Relaxed surfaces of CaMg2Si2Li4N6 (P-1)

Miller indices refer to the conventional cell with roughly a = 5.6 Å, b = 5.9 Å, c = 5.5 Å, alpha = 94.2°, beta = 90.0°, gamma = 121.1°. A slab's termination, or an adsorbate's site, needn't be the most stable one. Unless it was free, the lattice is the bulk crystal's, which may come from another functional.

A (1-10) slab (6 Ca, 24 Li, 12 Mg, 36 N and 12 Si atoms), relaxed in r2SCAN:
90
Lattice="5.5526 0 0 0.8804 11.3698 0 0 0 28.779" pbc="T T F"
Li 3.921 5.372 7.404
Li 4.361 11.057 7.404
Li 2.987 2.758 7.519
Li 3.427 8.443 7.519
Mg 0.664 0.503 7.793
N 4.537 1.587 7.793
Mg 1.105 6.188 7.793
N 4.977 7.271 7.793
N 2.099 4.441 7.943
N 2.539 10.126 7.943
Ca 0.388 3.173 9.143
Ca 0.828 8.858 9.143
N 2.044 1.173 9.261
Si 3.841 1.18 9.321
N 2.484 6.858 9.261
Si 4.281 6.865 9.321
Si 2.663 5.038 9.48
N 4.435 5.083 9.536
Si 3.103 10.723 9.48
N 4.875 10.768 9.536
N 4.477 1.945 10.72
N 4.918 7.63 10.72
N 1.909 4.408 10.891
N 2.349 10.093 10.891
Li 2.371 2.145 11.027
Li 2.811 7.83 11.027
Mg 5.382 0.082 11.097
Mg 5.822 5.767 11.097
Li 4.028 3.841 11.215
Li 4.468 9.526 11.215
Li 2.926 5.534 12.499
Li 3.366 11.219 12.499
Li 4.018 1.663 12.647
Mg 1.079 3.602 12.633
Li 4.459 7.347 12.647
Mg 1.519 9.287 12.633
N 4.965 4.924 12.808
N 5.405 10.609 12.808
N 2.005 1.776 12.995
N 2.446 7.461 12.995
N 2.45 4.286 14.237
N 2.891 9.971 14.237
Si 4.25 4.316 14.268
Si 4.69 10.001 14.268
Ca 0.434 0.565 14.361
Ca 0.874 6.25 14.361
Si 2.611 2.499 14.453
N 4.41 2.529 14.484
Si 3.051 8.184 14.453
N 4.85 8.214 14.484
N 4.855 5.039 15.726
N 5.295 10.724 15.726
N 1.895 1.891 15.913
N 2.336 7.576 15.913
Mg 5.782 3.213 16.088
Li 2.842 5.153 16.074
Mg 6.222 8.898 16.088
Li 3.282 10.837 16.074
Li 3.934 1.281 16.222
Li 4.375 6.966 16.222
Li 2.833 2.974 17.506
Li 3.273 8.659 17.506
Mg 1.039 1.048 17.625
Mg 1.479 6.733 17.625
Li 4.49 4.67 17.694
Li 4.93 10.355 17.694
N 4.952 2.407 17.83
N 5.392 8.092 17.83
N 2.383 4.87 18.001
N 2.823 10.555 18.001
N 2.425 1.732 19.185
Si 4.198 1.777 19.241
N 2.866 7.417 19.185
Si 4.638 7.462 19.241
Si 3.02 5.635 19.4
Si 3.46 11.32 19.4
N 4.816 5.642 19.46
N 5.256 11.326 19.46
Ca 0.92 3.642 19.578
Ca 1.361 9.327 19.578
N 4.761 2.374 20.778
N 5.202 8.059 20.778
Mg 0.203 0.628 20.928
N 2.324 5.228 20.928
Mg 0.643 6.312 20.928
N 2.764 10.913 20.928
Li 3.873 4.057 21.202
Li 4.314 9.742 21.202
Li 2.939 1.443 21.317
Li 3.38 7.128 21.317

A (011) slab (3 Ca, 12 Li, 6 Mg, 18 N and 6 Si atoms), relaxed in r2SCAN:
45
Lattice="5.64 0 0 2.5788 7.8474 0 0 0 26.5062" pbc="T T F"
Li 4.171 6.356 7.507
N 3.322 7.821 8.495
Mg 5.247 1.674 8.74
Li 6.807 7.201 8.759
N 4.281 5.174 8.994
N 3.426 1.271 9.277
Si 1.832 0.84 9.684
Ca 2.657 3.641 9.655
Si 3.371 6.469 9.688
N 0.842 2.164 10.265
N 7.458 6.028 10.269
Mg 5.56 5.33 10.601
N 4.414 7.316 10.858
Li 6.432 7.837 10.918
Li 4.584 2.246 11.107
Li 0.535 0.712 11.794
Li 1.261 2.996 12.102
N 3.343 3.551 12.058
Mg 2.199 5.43 12.226
N 4.347 0.882 12.62
N 5.924 4.852 12.714
Si 3.366 2.176 13.228
Si 4.36 4.409 13.278
Ca 5.152 7.216 13.253
N 1.801 1.733 13.793
N 3.379 5.702 13.886
Mg 5.527 1.154 14.28
N 4.383 3.034 14.448
Li 6.464 3.588 14.404
Li 7.191 5.873 14.712
Li 3.142 4.339 15.399
Li 3.872 6.595 15.589
N 5.89 7.116 15.649
Mg 2.165 1.255 15.906
N 0.268 0.556 16.238
N 6.883 4.421 16.241
Si 4.355 0.115 16.819
Si 5.893 5.744 16.822
Ca 5.069 2.943 16.851
N 4.299 5.314 17.229
N 3.444 1.41 17.512
Li 3.497 7.23 17.747
Mg 2.478 4.911 17.766
N 6.982 6.611 18.011
Li 3.555 0.228 19

A (010) slab (6 Ca, 24 Li, 12 Mg, 36 N and 12 Si atoms), relaxed in r2SCAN:
90
Lattice="7.9126 0 0 0.1236 7.9155 0 0 0 30.2235" pbc="T T F"
Ca 0.087 0.255 7.624
Li 3.272 7.527 7.556
Li 4.807 4.282 7.948
N 4.245 6.062 8.011
N 0.266 2.362 8.065
Li 0.464 4.497 8.77
N 1.917 7.366 9.111
Li 4.695 1.525 9.217
Si 7.02 2.151 9.312
Si 3.075 5.942 9.266
N 6.457 0.493 9.391
N 5.651 3.259 9.366
Mg 5.617 6.577 9.415
Mg 1.726 2.53 9.453
N 2.365 4.453 9.646
Mg 0.149 7.314 10.477
N 3.19 1.606 10.632
Mg 3.937 3.538 10.642
N 7.072 5.553 10.584
Si 2.559 0.008 10.705
N 3.932 6.684 10.731
N 7.795 2.758 10.808
Si 6.472 3.961 10.815
Li 0.974 4.504 11.135
Li 4.967 0.512 11.212
N 1.531 7.635 11.968
N 5.378 3.734 12.135
Li 2.687 5.917 12.136
Li 6.648 2.084 12.379
Ca 1.535 2.103 12.543
Ca 5.556 6.081 12.58
Li 4.375 2.172 12.841
Li 0.485 6.171 12.851
N 5.595 0.523 13.082
N 1.673 4.475 13.054
Li 2.214 7.596 13.957
Li 6.041 3.688 14.065
Si 4.474 0.261 14.372
N 3.19 1.514 14.359
Si 0.566 4.223 14.355
N 7.206 5.489 14.38
N 7.857 2.615 14.491
Mg 3.14 4.684 14.502
N 3.982 6.575 14.515
Mg 7.02 0.729 14.572
Mg 1.457 1.675 15.651
N 4.618 3.744 15.709
Mg 5.46 5.635 15.721
N 0.743 7.704 15.733
N 1.394 4.83 15.843
N 5.287 0.889 15.865
Si 4.002 2.143 15.851
Si 0.121 6.096 15.869
Li 2.559 6.631 16.159
Li 6.386 2.723 16.266
N 2.881 1.881 17.142
N 6.927 5.844 17.17
Li 4.102 0.232 17.382
Li 0.203 4.148 17.372
Ca 3.043 4.238 17.643
Ca 6.941 0.301 17.681
Li 1.828 0.32 17.844
Li 5.913 4.402 18.087
N 3.221 6.585 18.089
N 7.069 2.684 18.255
Li 3.509 1.892 19.012
Li 7.626 5.815 19.089
Si 2.128 6.358 19.409
N 0.805 7.561 19.415
Si 5.917 2.396 19.518
N 4.668 3.636 19.492
N 5.286 0.798 19.592
N 1.528 4.766 19.639
Mg 4.663 6.782 19.582
Mg 0.538 3.005 19.747
N 6.235 5.866 20.578
N 2.02 1.91 20.832
Mg 2.983 3.742 20.809
Mg 6.874 7.789 20.77
Si 1.456 0.253 20.912
N 2.948 7.06 20.858
Li 3.782 0.878 21.007
Si 5.525 4.377 20.957
N 6.683 2.953 21.113
Li 0.223 5.822 21.453
N 0.298 0.042 22.158
N 4.355 4.257 22.212
Li 3.792 6.037 22.275
Ca 0.476 2.149 22.6
Li 5.328 2.792 22.668

A (001) slab (2 Ca, 8 Li, 4 Mg, 12 N and 4 Si atoms), relaxed in r2SCAN:
30
Lattice="5.64 0 0 2.5761 5.0868 0 0 0 24.8931" pbc="T T F"
Li 3.67 3.351 7.433
Li 6.215 4.607 7.545
Si 0.82 1.531 7.905
N 1.733 0.103 8.09
N 1.705 2.953 8.051
N 4.829 1.519 8.364
Mg 2.96 1.492 9.18
Ca 2.517 4.553 9.675
Mg 5.302 2.654 10.164
N 3.368 2.585 10.979
N 6.454 4.014 11.232
N 0.775 1.188 11.401
Si 1.787 2.651 11.699
Li 4.592 4.644 11.652
Li 4.309 0.824 11.843
Li 3.899 2.825 13.05
Si 0.781 0.998 13.194
Li 6.192 4.092 13.241
N 1.793 2.461 13.492
N 4.33 4.723 13.662
N 4.84 1.065 13.914
Mg 2.906 0.996 14.729
Ca 2.627 4.184 15.218
Mg 5.248 2.157 15.713
N 3.379 2.131 16.529
N 0.863 0.696 16.842
N 6.475 3.546 16.803
Si 1.748 2.119 16.988
Li 4.569 4.129 17.348
Li 4.538 0.299 17.46
